Relaxed structures from a DFT study of an adlayer of BH on Ni(111)

They can include metastable forms and reference structures, such as a clean host or a free molecule. Learned potentials proposed many of the starting structures, and made any amorphous part.

A slab (BHNi64, net moment 38.2 μB), relaxed in rev-vdW-DF2 with the first 32 atoms held:
66
Lattice="9.8909 0 0 -4.9455 8.5658 0 0 0 22.5" pbc="T T F"
Ni 0 0 6
Ni 2.473 0 6
Ni 4.946 0 6
Ni 7.418 0 6
Ni -1.236 2.141 6
Ni 1.236 2.141 6
Ni 3.709 2.141 6
Ni 6.182 2.141 6
Ni -2.473 4.283 6
Ni 0 4.283 6
Ni 2.473 4.283 6
Ni 4.946 4.283 6
Ni -3.709 6.424 6
Ni -1.236 6.424 6
Ni 1.236 6.424 6
Ni 3.709 6.424 6
Ni 0 1.428 8.019
Ni 2.473 1.428 8.019
Ni 4.946 1.428 8.019
Ni 7.418 1.428 8.019
Ni -1.236 3.569 8.019
Ni 1.236 3.569 8.019
Ni 3.709 3.569 8.019
Ni 6.182 3.569 8.019
Ni -2.473 5.71 8.019
Ni 0 5.71 8.019
Ni 2.473 5.71 8.019
Ni 4.946 5.71 8.019
Ni -3.709 7.852 8.019
Ni -1.236 7.852 8.019
Ni 1.236 7.852 8.019
Ni 3.709 7.852 8.019
Ni 1.243 0.715 10.032
Ni 3.713 0.711 10.021
Ni 6.185 0.714 10.032
Ni 8.659 0.711 10.034
Ni 2.475 2.849 10.032
Ni 4.952 2.849 10.032
Ni 0.006 2.852 10.034
Ni 7.421 2.852 10.035
Ni -1.232 4.996 10.035
Ni 1.241 4.994 10.034
Ni 3.714 4.99 10.033
Ni 6.186 4.994 10.034
Ni -2.464 7.136 10.032
Ni 0.002 7.136 10.032
Ni 2.475 7.137 10.032
Ni 4.953 7.137 10.033
Ni -1.231 2.138 12.031
Ni 1.235 2.142 12.036
Ni 6.194 2.142 12.036
Ni -2.468 4.28 12.031
Ni 0.006 4.28 12.031
Ni 2.479 4.28 12.032
Ni 4.95 4.28 12.031
Ni -3.704 6.421 12.031
Ni -1.231 6.413 12.036
Ni 1.244 6.422 12.031
Ni 3.715 6.421 12.029
Ni -4.94 8.562 12.032
Ni 2.478 8.561 12.031
Ni 3.716 2.154 12.071
Ni -2.48 8.554 12.071
Ni 0.016 8.556 12.071
B 3.711 0.713 13.393
H 3.711 0.713 14.596

A slab (BHNi64, net moment 38.4 μB), relaxed in rev-vdW-DF2 with the first 32 atoms held:
66
Lattice="9.8909 0 0 -4.9455 8.5658 0 0 0 22.5" pbc="T T F"
Ni 0 0 6
Ni 2.473 0 6
Ni 4.946 0 6
Ni 7.418 0 6
Ni -1.236 2.141 6
Ni 1.236 2.141 6
Ni 3.709 2.141 6
Ni 6.182 2.141 6
Ni -2.473 4.283 6
Ni 0 4.283 6
Ni 2.473 4.283 6
Ni 4.946 4.283 6
Ni -3.709 6.424 6
Ni -1.236 6.424 6
Ni 1.236 6.424 6
Ni 3.709 6.424 6
Ni 0 1.428 8.019
Ni 2.473 1.428 8.019
Ni 4.946 1.428 8.019
Ni 7.418 1.428 8.019
Ni -1.236 3.569 8.019
Ni 1.236 3.569 8.019
Ni 3.709 3.569 8.019
Ni 6.182 3.569 8.019
Ni -2.473 5.71 8.019
Ni 0 5.71 8.019
Ni 2.473 5.71 8.019
Ni 4.946 5.71 8.019
Ni -3.709 7.852 8.019
Ni -1.236 7.852 8.019
Ni 1.236 7.852 8.019
Ni 3.709 7.852 8.019
Ni 1.239 0.712 10.033
Ni 3.714 0.712 10.033
Ni 6.187 0.708 10.035
Ni 8.658 0.708 10.035
Ni 2.477 2.85 10.025
Ni 0.007 2.855 10.035
Ni 4.948 2.855 10.034
Ni 7.423 2.853 10.032
Ni -1.229 4.995 10.034
Ni 1.242 4.995 10.033
Ni 3.713 4.995 10.034
Ni 6.184 4.995 10.035
Ni -2.468 7.135 10.032
Ni 0.001 7.138 10.025
Ni 2.477 7.134 10.033
Ni 4.953 7.137 10.024
Ni 7.423 0.008 12.042
Ni -1.23 2.138 12.029
Ni 1.245 2.142 12.027
Ni 3.711 2.142 12.026
Ni 6.187 2.138 12.029
Ni -2.467 4.281 12.029
Ni -0.004 4.275 12.041
Ni 4.961 4.274 12.042
Ni -3.708 6.422 12.026
Ni -1.227 6.423 12.027
Ni -4.941 8.558 12.027
Ni -2.468 8.563 12.03
Ni 0.005 8.558 12.027
Ni 2.478 4.277 12.08
Ni 1.241 6.422 12.079
Ni 3.717 6.424 12.081
B 2.482 5.707 13.417
H 2.492 5.701 14.619

A slab (B4H4Ni64, net moment 35.5 μB), relaxed in rev-vdW-DF2 with the first 32 atoms held:
72
Lattice="9.8909 0 0 -4.9455 8.5658 0 0 0 22.5" pbc="T T F"
Ni 0 0 6
Ni 2.473 0 6
Ni 4.946 0 6
Ni 7.418 0 6
Ni -1.236 2.141 6
Ni 1.236 2.141 6
Ni 3.709 2.141 6
Ni 6.182 2.141 6
Ni -2.473 4.283 6
Ni 0 4.283 6
Ni 2.473 4.283 6
Ni 4.946 4.283 6
Ni -3.709 6.424 6
Ni -1.236 6.424 6
Ni 1.236 6.424 6
Ni 3.709 6.424 6
Ni 0 1.428 8.019
Ni 2.473 1.428 8.019
Ni 4.946 1.428 8.019
Ni 7.418 1.428 8.019
Ni -1.236 3.569 8.019
Ni 1.236 3.569 8.019
Ni 3.709 3.569 8.019
Ni 6.182 3.569 8.019
Ni -2.473 5.71 8.019
Ni 0 5.71 8.019
Ni 2.473 5.71 8.019
Ni 4.946 5.71 8.019
Ni -3.709 7.852 8.019
Ni -1.236 7.852 8.019
Ni 1.236 7.852 8.019
Ni 3.709 7.852 8.019
Ni 1.244 0.709 10.037
Ni 3.716 0.709 10.037
Ni 6.189 0.709 10.037
Ni 8.662 0.709 10.037
Ni 0.008 2.858 10.038
Ni 2.481 2.858 10.038
Ni 4.953 2.858 10.038
Ni 7.426 2.858 10.038
Ni -1.231 5 10.024
Ni 1.242 5 10.024
Ni 3.715 5 10.024
Ni 6.188 5 10.024
Ni -2.466 7.126 10.032
Ni 0.007 7.126 10.032
Ni 2.48 7.126 10.032
Ni 4.952 7.126 10.032
Ni 1.252 2.108 12.039
Ni 3.725 2.108 12.039
Ni 6.197 2.108 12.039
Ni 8.67 2.108 12.039
Ni -4.933 8.548 12.035
Ni -2.46 8.548 12.035
Ni 0.013 8.548 12.035
Ni 2.485 8.548 12.035
Ni 0.013 4.251 12.101
Ni 2.486 4.252 12.101
Ni 4.958 4.252 12.101
Ni 7.431 4.252 12.101
Ni -3.694 6.428 12.084
Ni -1.221 6.428 12.084
Ni 1.252 6.428 12.084
Ni 3.724 6.428 12.083
B -1.227 4.964 13.449
B 1.246 4.964 13.449
B 3.719 4.964 13.449
B 6.192 4.964 13.449
H -1.228 5.104 14.64
H 1.245 5.104 14.64
H 3.717 5.104 14.64
H 6.19 5.104 14.64

A slab (B4H4Ni64, net moment 35.5 μB), relaxed in rev-vdW-DF2 with the first 32 atoms held:
72
Lattice="9.8909 0 0 -4.9455 8.5658 0 0 0 22.5" pbc="T T F"
Ni 0 0 6
Ni 2.473 0 6
Ni 4.946 0 6
Ni 7.418 0 6
Ni -1.236 2.141 6
Ni 1.236 2.141 6
Ni 3.709 2.141 6
Ni 6.182 2.141 6
Ni -2.473 4.283 6
Ni 0 4.283 6
Ni 2.473 4.283 6
Ni 4.946 4.283 6
Ni -3.709 6.424 6
Ni -1.236 6.424 6
Ni 1.236 6.424 6
Ni 3.709 6.424 6
Ni 0 1.428 8.019
Ni 2.473 1.428 8.019
Ni 4.946 1.428 8.019
Ni 7.418 1.428 8.019
Ni -1.236 3.569 8.019
Ni 1.236 3.569 8.019
Ni 3.709 3.569 8.019
Ni 6.182 3.569 8.019
Ni -2.473 5.71 8.019
Ni 0 5.71 8.019
Ni 2.473 5.71 8.019
Ni 4.946 5.71 8.019
Ni -3.709 7.852 8.019
Ni -1.236 7.852 8.019
Ni 1.236 7.852 8.019
Ni 3.709 7.852 8.019
Ni 1.245 0.708 10.027
Ni 3.717 0.714 10.037
Ni 6.19 0.708 10.027
Ni 8.663 0.714 10.037
Ni 0.006 2.855 10.038
Ni 2.484 2.854 10.038
Ni 4.952 2.855 10.038
Ni 7.429 2.854 10.038
Ni -1.229 4.999 10.016
Ni 1.243 4.999 10.037
Ni 3.717 4.999 10.016
Ni 6.189 4.999 10.037
Ni -2.47 7.129 10.036
Ni 0.01 7.129 10.036
Ni 2.476 7.129 10.036
Ni 4.955 7.129 10.036
Ni -4.928 8.562 12.03
Ni -2.461 8.562 12.032
Ni 0.017 8.562 12.03
Ni 2.485 8.562 12.032
Ni 1.252 2.133 12.083
Ni 3.724 2.106 12.055
Ni 6.198 2.133 12.083
Ni 8.67 2.106 12.056
Ni -2.46 4.271 12.108
Ni 0.019 4.27 12.109
Ni 2.485 4.271 12.108
Ni 4.965 4.27 12.109
Ni -3.696 6.444 12.05
Ni -1.223 6.421 12.07
Ni 1.249 6.444 12.05
Ni 3.723 6.421 12.07
B 1.256 3.554 13.463
B 6.201 3.554 13.463
B -1.221 5.003 13.45
B 3.725 5.003 13.451
H -1.22 5.109 14.647
H 3.727 5.11 14.647
H 1.257 3.455 14.659
H 6.203 3.456 14.659

A slab (B4H4Ni64, net moment 35.1 μB), relaxed in rev-vdW-DF2 with the first 32 atoms held:
72
Lattice="9.8909 0 0 -4.9455 8.5658 0 0 0 22.5" pbc="T T F"
Ni 0 0 6
Ni 2.473 0 6
Ni 4.946 0 6
Ni 7.418 0 6
Ni -1.236 2.141 6
Ni 1.236 2.141 6
Ni 3.709 2.141 6
Ni 6.182 2.141 6
Ni -2.473 4.283 6
Ni 0 4.283 6
Ni 2.473 4.283 6
Ni 4.946 4.283 6
Ni -3.709 6.424 6
Ni -1.236 6.424 6
Ni 1.236 6.424 6
Ni 3.709 6.424 6
Ni 0 1.428 8.019
Ni 2.473 1.428 8.019
Ni 4.946 1.428 8.019
Ni 7.418 1.428 8.019
Ni -1.236 3.569 8.019
Ni 1.236 3.569 8.019
Ni 3.709 3.569 8.019
Ni 6.182 3.569 8.019
Ni -2.473 5.71 8.019
Ni 0 5.71 8.019
Ni 2.473 5.71 8.019
Ni 4.946 5.71 8.019
Ni -3.709 7.852 8.019
Ni -1.236 7.852 8.019
Ni 1.236 7.852 8.019
Ni 3.709 7.852 8.019
Ni 1.248 0.704 10.041
Ni 3.721 0.706 10.019
Ni 6.186 0.714 10.039
Ni 8.665 0.71 10.04
Ni 0.004 2.85 10.032
Ni 2.476 2.849 10.029
Ni 4.962 2.848 10.03
Ni 7.425 2.856 10.045
Ni -1.232 4.996 10.024
Ni 1.24 4.998 10.031
Ni 3.716 4.996 10.03
Ni 6.19 4.995 10.02
Ni -2.464 7.127 10.025
Ni -0.003 7.13 10.041
Ni 2.476 7.134 10.038
Ni 4.958 7.133 10.042
Ni -1.223 2.128 12.044
Ni 1.24 2.143 12.038
Ni 6.196 2.133 12.047
Ni 2.482 4.277 12.032
Ni 1.255 6.419 12.041
Ni 3.71 6.421 12.04
Ni -4.941 8.563 12.046
Ni 2.483 8.559 12.037
Ni 2.483 0.006 12.097
Ni 3.717 2.155 12.062
Ni -2.463 4.265 12.117
Ni 0.031 4.266 12.062
Ni 4.935 4.268 12.059
Ni -1.216 6.412 12.14
Ni 6.178 6.419 12.121
Ni 0.029 8.559 12.084
B 3.73 0.753 13.424
B -1.159 4.923 13.457
B 6.12 4.933 13.45
B -2.496 7.201 13.485
H 3.853 0.83 14.617
H 6.024 4.87 14.645
H -1.055 4.856 14.652
H -2.505 7.183 14.684

A slab (B4H4Ni64, net moment 35.1 μB), relaxed in rev-vdW-DF2 with the first 32 atoms held:
72
Lattice="9.8909 0 0 -4.9455 8.5658 0 0 0 22.5" pbc="T T F"
Ni 0 0 6
Ni 2.473 0 6
Ni 4.946 0 6
Ni 7.418 0 6
Ni -1.236 2.141 6
Ni 1.236 2.141 6
Ni 3.709 2.141 6
Ni 6.182 2.141 6
Ni -2.473 4.283 6
Ni 0 4.283 6
Ni 2.473 4.283 6
Ni 4.946 4.283 6
Ni -3.709 6.424 6
Ni -1.236 6.424 6
Ni 1.236 6.424 6
Ni 3.709 6.424 6
Ni 0 1.428 8.019
Ni 2.473 1.428 8.019
Ni 4.946 1.428 8.019
Ni 7.418 1.428 8.019
Ni -1.236 3.569 8.019
Ni 1.236 3.569 8.019
Ni 3.709 3.569 8.019
Ni 6.182 3.569 8.019
Ni -2.473 5.71 8.019
Ni 0 5.71 8.019
Ni 2.473 5.71 8.019
Ni 4.946 5.71 8.019
Ni -3.709 7.852 8.019
Ni -1.236 7.852 8.019
Ni 1.236 7.852 8.019
Ni 3.709 7.852 8.019
Ni 1.245 0.712 10.037
Ni 3.718 0.707 10.037
Ni 6.184 0.709 10.037
Ni 8.665 0.712 10.035
Ni 0.002 2.847 10.015
Ni 2.477 2.86 10.036
Ni 4.957 2.853 10.018
Ni 7.427 2.86 10.038
Ni -1.232 4.99 10.039
Ni 1.247 4.988 10.037
Ni 3.709 4.986 10.036
Ni 6.195 4.99 10.037
Ni -2.468 7.132 10.021
Ni 0.006 7.133 10.039
Ni 2.484 7.137 10.027
Ni 4.955 7.134 10.037
Ni -3.683 6.425 12.03
Ni 3.719 6.418 12.032
Ni 4.948 8.541 12.046
Ni 2.487 8.557 12.031
Ni -1.223 2.13 12.073
Ni 1.257 2.13 12.106
Ni 3.719 2.127 12.101
Ni 6.204 2.127 12.075
Ni 0.014 4.278 12.1
Ni 2.502 4.297 12.063
Ni 4.961 4.289 12.07
Ni 7.417 4.277 12.056
Ni -1.223 6.416 12.083
Ni 1.253 6.418 12.082
Ni 0.027 8.549 12.059
Ni -2.458 8.554 12.081
B 0.008 2.848 13.449
B 4.964 2.858 13.42
B 0.019 5.702 13.438
B 2.494 1.41 13.459
H -0.076 2.801 14.646
H 5.044 2.907 14.618
H 0.024 5.789 14.637
H 2.499 1.317 14.655

A slab (B6H6Ni64, net moment 33.1 μB), relaxed in rev-vdW-DF2 with the first 32 atoms held:
76
Lattice="9.8909 0 0 -4.9455 8.5658 0 0 0 22.5" pbc="T T F"
Ni 0 0 6
Ni 2.473 0 6
Ni 4.946 0 6
Ni 7.418 0 6
Ni -1.236 2.141 6
Ni 1.236 2.141 6
Ni 3.709 2.141 6
Ni 6.182 2.141 6
Ni -2.473 4.283 6
Ni 0 4.283 6
Ni 2.473 4.283 6
Ni 4.946 4.283 6
Ni -3.709 6.424 6
Ni -1.236 6.424 6
Ni 1.236 6.424 6
Ni 3.709 6.424 6
Ni 0 1.428 8.019
Ni 2.473 1.428 8.019
Ni 4.946 1.428 8.019
Ni 7.418 1.428 8.019
Ni -1.236 3.569 8.019
Ni 1.236 3.569 8.019
Ni 3.709 3.569 8.019
Ni 6.182 3.569 8.019
Ni -2.473 5.71 8.019
Ni 0 5.71 8.019
Ni 2.473 5.71 8.019
Ni 4.946 5.71 8.019
Ni -3.709 7.852 8.019
Ni -1.236 7.852 8.019
Ni 1.236 7.852 8.019
Ni 3.709 7.852 8.019
Ni 1.242 0.711 10.04
Ni 3.721 0.708 10.04
Ni 6.182 0.706 10.042
Ni 8.667 0.709 10.043
Ni 0.008 2.849 10.012
Ni 2.479 2.861 10.041
Ni 4.955 2.856 10.016
Ni 7.428 2.855 10.042
Ni -1.229 4.988 10.04
Ni 1.251 4.986 10.041
Ni 3.707 4.986 10.039
Ni 6.193 4.989 10.036
Ni -2.468 7.13 10.022
Ni 0.009 7.14 10.041
Ni 2.487 7.131 10.016
Ni 4.952 7.139 10.036
Ni -3.684 6.421 12.029
Ni -1.222 2.132 12.115
Ni 1.254 2.128 12.107
Ni 3.721 2.128 12.101
Ni 6.204 2.13 12.11
Ni -2.471 4.296 12.061
Ni 0.013 4.275 12.104
Ni 2.507 4.284 12.071
Ni 4.965 4.283 12.068
Ni -1.221 6.415 12.082
Ni 1.246 6.415 12.104
Ni 3.731 6.415 12.071
Ni -4.918 8.534 12.061
Ni -0.001 8.548 12.075
Ni -2.459 8.551 12.079
Ni 2.488 8.562 12.109
B 4.949 2.863 13.447
B 2.502 7.116 13.45
B 2.499 1.407 13.46
B 7.427 1.419 13.488
B 0.031 2.849 13.48
B 0.008 5.704 13.462
H 4.946 2.963 14.644
H 2.581 7.064 14.647
H 2.504 1.314 14.657
H 7.429 1.412 14.688
H 0.033 2.853 14.68
H -0.059 5.751 14.66

A slab (B6H6Ni64, net moment 32.9 μB), relaxed in rev-vdW-DF2 with the first 32 atoms held:
76
Lattice="9.8909 0 0 -4.9455 8.5658 0 0 0 22.5" pbc="T T F"
Ni 0 0 6
Ni 2.473 0 6
Ni 4.946 0 6
Ni 7.418 0 6
Ni -1.236 2.141 6
Ni 1.236 2.141 6
Ni 3.709 2.141 6
Ni 6.182 2.141 6
Ni -2.473 4.283 6
Ni 0 4.283 6
Ni 2.473 4.283 6
Ni 4.946 4.283 6
Ni -3.709 6.424 6
Ni -1.236 6.424 6
Ni 1.236 6.424 6
Ni 3.709 6.424 6
Ni 0 1.428 8.019
Ni 2.473 1.428 8.019
Ni 4.946 1.428 8.019
Ni 7.418 1.428 8.019
Ni -1.236 3.569 8.019
Ni 1.236 3.569 8.019
Ni 3.709 3.569 8.019
Ni 6.182 3.569 8.019
Ni -2.473 5.71 8.019
Ni 0 5.71 8.019
Ni 2.473 5.71 8.019
Ni 4.946 5.71 8.019
Ni -3.709 7.852 8.019
Ni -1.236 7.852 8.019
Ni 1.236 7.852 8.019
Ni 3.709 7.852 8.019
Ni 1.244 0.706 10.04
Ni 3.719 0.711 10.041
Ni 6.183 0.71 10.041
Ni 8.665 0.704 10.038
Ni 0.008 2.851 10.016
Ni 2.482 2.86 10.039
Ni 4.954 2.86 10.022
Ni 7.425 2.852 10.04
Ni -1.232 4.988 10.036
Ni 1.253 4.986 10.037
Ni 3.713 4.992 10.046
Ni 6.187 4.987 10.034
Ni -2.464 7.132 10.026
Ni 0.009 7.14 10.037
Ni 2.479 7.133 10.017
Ni 4.954 7.141 10.027
Ni -2.452 4.294 12.05
Ni -1.221 6.413 12.037
Ni -1.223 2.126 12.105
Ni 1.26 2.127 12.101
Ni 3.722 2.125 12.107
Ni 6.203 2.126 12.116
Ni 0.014 4.271 12.072
Ni 2.486 4.287 12.06
Ni 4.966 4.27 12.088
Ni -3.671 6.4 12.061
Ni 1.24 6.404 12.068
Ni 3.725 6.41 12.102
Ni -4.915 8.545 12.123
Ni 0.004 8.527 12.061
Ni -2.45 8.554 12.09
Ni 2.476 8.564 12.109
B 0.021 2.845 13.45
B 2.461 7.1 13.446
B 5.005 7.062 13.437
B 2.491 1.414 13.463
B 7.443 1.423 13.487
B 4.953 2.845 13.458
H 0.026 2.944 14.647
H 2.353 7.06 14.641
H 5.114 7.124 14.632
H 2.485 1.31 14.659
H 7.452 1.411 14.687
H 4.949 2.949 14.655

A slab (B6H6Ni64, net moment 33.2 μB), relaxed in rev-vdW-DF2 with the first 32 atoms held:
76
Lattice="9.8909 0 0 -4.9455 8.5658 0 0 0 22.5" pbc="T T F"
Ni 0 0 6
Ni 2.473 0 6
Ni 4.946 0 6
Ni 7.418 0 6
Ni -1.236 2.141 6
Ni 1.236 2.141 6
Ni 3.709 2.141 6
Ni 6.182 2.141 6
Ni -2.473 4.283 6
Ni 0 4.283 6
Ni 2.473 4.283 6
Ni 4.946 4.283 6
Ni -3.709 6.424 6
Ni -1.236 6.424 6
Ni 1.236 6.424 6
Ni 3.709 6.424 6
Ni 0 1.428 8.019
Ni 2.473 1.428 8.019
Ni 4.946 1.428 8.019
Ni 7.418 1.428 8.019
Ni -1.236 3.569 8.019
Ni 1.236 3.569 8.019
Ni 3.709 3.569 8.019
Ni 6.182 3.569 8.019
Ni -2.473 5.71 8.019
Ni 0 5.71 8.019
Ni 2.473 5.71 8.019
Ni 4.946 5.71 8.019
Ni -3.709 7.852 8.019
Ni -1.236 7.852 8.019
Ni 1.236 7.852 8.019
Ni 3.709 7.852 8.019
Ni 1.243 0.704 10.037
Ni 3.716 0.706 10.04
Ni 6.186 0.706 10.039
Ni 8.664 0.703 10.035
Ni 0.012 2.846 10.012
Ni 7.427 2.847 10.028
Ni 2.479 2.861 10.036
Ni 4.952 2.859 10.032
Ni -1.233 4.985 10.042
Ni 1.249 4.992 10.039
Ni 3.718 5.004 10.049
Ni 6.19 4.992 10.039
Ni -2.463 7.136 10.036
Ni 0.009 7.134 10.039
Ni 2.484 7.136 10.016
Ni 4.949 7.146 10.025
Ni 2.499 0.004 12.047
Ni 3.728 2.13 12.033
Ni 4.948 4.249 12.049
Ni 7.418 0.005 12.114
Ni -1.226 2.133 12.09
Ni 1.26 2.128 12.069
Ni 6.198 2.131 12.079
Ni 0.028 4.264 12.117
Ni 2.511 4.261 12.053
Ni 7.408 4.274 12.113
Ni -3.685 6.408 12.09
Ni -1.218 6.399 12.131
Ni 1.247 6.411 12.1
Ni 3.723 6.422 12.118
Ni -4.908 8.562 12.101
Ni -0.009 8.561 12.054
B 0.028 2.798 13.45
B 7.436 1.456 13.461
B -2.5 5.718 13.476
B 0.043 5.703 13.491
B 2.465 7.12 13.478
B 5.013 7.111 13.458
H 0.111 2.753 14.647
H 7.367 1.491 14.659
H -2.536 5.591 14.669
H 0.09 5.669 14.688
H 2.43 7.146 14.677
H 5.048 7.243 14.651

A slab (B6H6Ni64, net moment 32.8 μB), relaxed in rev-vdW-DF2 with the first 32 atoms held:
76
Lattice="9.8909 0 0 -4.9455 8.5658 0 0 0 22.5" pbc="T T F"
Ni 0 0 6
Ni 2.473 0 6
Ni 4.946 0 6
Ni 7.418 0 6
Ni -1.236 2.141 6
Ni 1.236 2.141 6
Ni 3.709 2.141 6
Ni 6.182 2.141 6
Ni -2.473 4.283 6
Ni 0 4.283 6
Ni 2.473 4.283 6
Ni 4.946 4.283 6
Ni -3.709 6.424 6
Ni -1.236 6.424 6
Ni 1.236 6.424 6
Ni 3.709 6.424 6
Ni 0 1.428 8.019
Ni 2.473 1.428 8.019
Ni 4.946 1.428 8.019
Ni 7.418 1.428 8.019
Ni -1.236 3.569 8.019
Ni 1.236 3.569 8.019
Ni 3.709 3.569 8.019
Ni 6.182 3.569 8.019
Ni -2.473 5.71 8.019
Ni 0 5.71 8.019
Ni 2.473 5.71 8.019
Ni 4.946 5.71 8.019
Ni -3.709 7.852 8.019
Ni -1.236 7.852 8.019
Ni 1.236 7.852 8.019
Ni 3.709 7.852 8.019
Ni 1.243 0.706 10.037
Ni 3.721 0.708 10.037
Ni 6.185 0.706 10.04
Ni 8.661 0.702 10.04
Ni 0.013 2.842 10.015
Ni 2.48 2.862 10.039
Ni 4.95 2.856 10.026
Ni 7.428 2.856 10.039
Ni -1.233 4.988 10.038
Ni 1.252 4.988 10.039
Ni 3.712 4.995 10.049
Ni 6.189 4.987 10.034
Ni -2.467 7.14 10.028
Ni 0.011 7.136 10.04
Ni 2.483 7.136 10.015
Ni 4.952 7.138 10.027
Ni -2.449 8.553 12.035
Ni -1.226 2.127 12.105
Ni 1.255 2.127 12.072
Ni 3.712 2.121 12.073
Ni 6.203 2.127 12.108
Ni -2.467 4.29 12.06
Ni 0.013 4.27 12.106
Ni 2.502 4.26 12.062
Ni 4.965 4.279 12.089
Ni -3.672 6.401 12.061
Ni -1.219 6.409 12.084
Ni 1.243 6.406 12.103
Ni 3.719 6.416 12.105
Ni -4.906 8.555 12.11
Ni -0.012 8.553 12.062
Ni 2.473 8.563 12.117
B 4.939 2.838 13.427
B 5.006 7.075 13.431
B 7.431 1.436 13.487
B 0.031 2.825 13.452
B 0.001 5.699 13.463
B 2.471 7.103 13.478
H 0.121 2.782 14.649
H 4.854 2.887 14.626
H 5.124 7.141 14.625
H 7.439 1.431 14.687
H -0.073 5.735 14.661
H 2.436 7.116 14.678

A slab (B8H8Ni64, net moment 30.8 μB), relaxed in rev-vdW-DF2 with the first 32 atoms held:
80
Lattice="9.8909 0 0 -4.9455 8.5658 0 0 0 22.5" pbc="T T F"
Ni 0 0 6
Ni 2.473 0 6
Ni 4.946 0 6
Ni 7.418 0 6
Ni -1.236 2.141 6
Ni 1.236 2.141 6
Ni 3.709 2.141 6
Ni 6.182 2.141 6
Ni -2.473 4.283 6
Ni 0 4.283 6
Ni 2.473 4.283 6
Ni 4.946 4.283 6
Ni -3.709 6.424 6
Ni -1.236 6.424 6
Ni 1.236 6.424 6
Ni 3.709 6.424 6
Ni 0 1.428 8.019
Ni 2.473 1.428 8.019
Ni 4.946 1.428 8.019
Ni 7.418 1.428 8.019
Ni -1.236 3.569 8.019
Ni 1.236 3.569 8.019
Ni 3.709 3.569 8.019
Ni 6.182 3.569 8.019
Ni -2.473 5.71 8.019
Ni 0 5.71 8.019
Ni 2.473 5.71 8.019
Ni 4.946 5.71 8.019
Ni -3.709 7.852 8.019
Ni -1.236 7.852 8.019
Ni 1.236 7.852 8.019
Ni 3.709 7.852 8.019
Ni 1.247 0.704 10.045
Ni 3.719 0.707 10.046
Ni 6.18 0.705 10.043
Ni 8.664 0.706 10.039
Ni 0.008 2.846 10.009
Ni 7.427 2.849 10.031
Ni 2.481 2.864 10.042
Ni 4.955 2.862 10.022
Ni -1.233 4.984 10.045
Ni 1.251 4.987 10.04
Ni 6.192 4.987 10.041
Ni -2.463 7.132 10.026
Ni 0.007 7.139 10.041
Ni 2.485 7.136 10.014
Ni 4.95 7.145 10.025
Ni 3.713 4.997 10.051
Ni 7.421 0.005 12.109
Ni -1.223 2.133 12.093
Ni 1.259 2.128 12.101
Ni 3.722 2.125 12.108
Ni 6.202 2.127 12.102
Ni -2.469 4.282 12.126
Ni 0.029 4.264 12.108
Ni 2.504 4.283 12.07
Ni 4.952 4.264 12.092
Ni -3.682 6.412 12.073
Ni -1.219 6.402 12.129
Ni 1.247 6.41 12.09
Ni 3.726 6.422 12.117
Ni 0.004 8.539 12.071
Ni -4.922 8.555 12.113
Ni -2.447 8.564 12.105
B 2.49 1.429 13.47
B 7.441 1.445 13.48
B 0.02 2.82 13.474
B 4.96 2.838 13.458
B -2.509 5.741 13.475
B 0.05 5.701 13.484
B 2.455 7.118 13.471
B 5.023 7.096 13.457
H 2.488 1.335 14.668
H 7.447 1.435 14.68
H 0.017 2.826 14.674
H 4.961 2.94 14.655
H -2.547 5.617 14.668
H 0.092 5.675 14.682
H 2.423 7.137 14.671
H 5.055 7.221 14.651

A slab (B8H8Ni64, net moment 31.3 μB), relaxed in rev-vdW-DF2 with the first 32 atoms held:
80
Lattice="9.8909 0 0 -4.9455 8.5658 0 0 0 22.5" pbc="T T F"
Ni 0 0 6
Ni 2.473 0 6
Ni 4.946 0 6
Ni 7.418 0 6
Ni -1.236 2.141 6
Ni 1.236 2.141 6
Ni 3.709 2.141 6
Ni 6.182 2.141 6
Ni -2.473 4.283 6
Ni 0 4.283 6
Ni 2.473 4.283 6
Ni 4.946 4.283 6
Ni -3.709 6.424 6
Ni -1.236 6.424 6
Ni 1.236 6.424 6
Ni 3.709 6.424 6
Ni 0 1.428 8.019
Ni 2.473 1.428 8.019
Ni 4.946 1.428 8.019
Ni 7.418 1.428 8.019
Ni -1.236 3.569 8.019
Ni 1.236 3.569 8.019
Ni 3.709 3.569 8.019
Ni 6.182 3.569 8.019
Ni -2.473 5.71 8.019
Ni 0 5.71 8.019
Ni 2.473 5.71 8.019
Ni 4.946 5.71 8.019
Ni -3.709 7.852 8.019
Ni -1.236 7.852 8.019
Ni 1.236 7.852 8.019
Ni 3.709 7.852 8.019
Ni 1.236 0.705 10.044
Ni 3.723 0.706 10.045
Ni 6.181 0.705 10.045
Ni 8.668 0.706 10.045
Ni 0.009 2.85 10.011
Ni 4.955 2.85 10.012
Ni 2.48 2.86 10.044
Ni 7.426 2.86 10.045
Ni -1.237 4.988 10.045
Ni 1.25 4.989 10.045
Ni 3.709 4.988 10.044
Ni 6.195 4.989 10.045
Ni -2.464 7.133 10.012
Ni 0.007 7.143 10.045
Ni 2.482 7.133 10.011
Ni 4.953 7.143 10.044
Ni -1.223 2.131 12.105
Ni 1.257 2.13 12.107
Ni 3.723 2.132 12.104
Ni 6.203 2.129 12.109
Ni -2.458 4.274 12.08
Ni 0.016 4.276 12.104
Ni 2.488 4.274 12.08
Ni 4.961 4.276 12.105
Ni -3.696 6.414 12.104
Ni -1.215 6.412 12.11
Ni 1.25 6.414 12.104
Ni 3.73 6.412 12.107
Ni -4.93 8.557 12.08
Ni -2.457 8.559 12.105
Ni 0.015 8.557 12.081
Ni 2.488 8.559 12.104
B 2.491 1.417 13.482
B 7.439 1.416 13.483
B 0.02 2.845 13.475
B 4.964 2.845 13.476
B 0.021 5.698 13.483
B 4.964 5.7 13.482
B -2.456 7.127 13.476
B 2.492 7.127 13.475
H 2.5 1.413 14.682
H 7.448 1.41 14.683
H 0.021 2.845 14.675
H 4.964 2.845 14.676
H 0.031 5.692 14.683
H 4.972 5.695 14.682
H -2.456 7.127 14.677
H 2.493 7.126 14.676
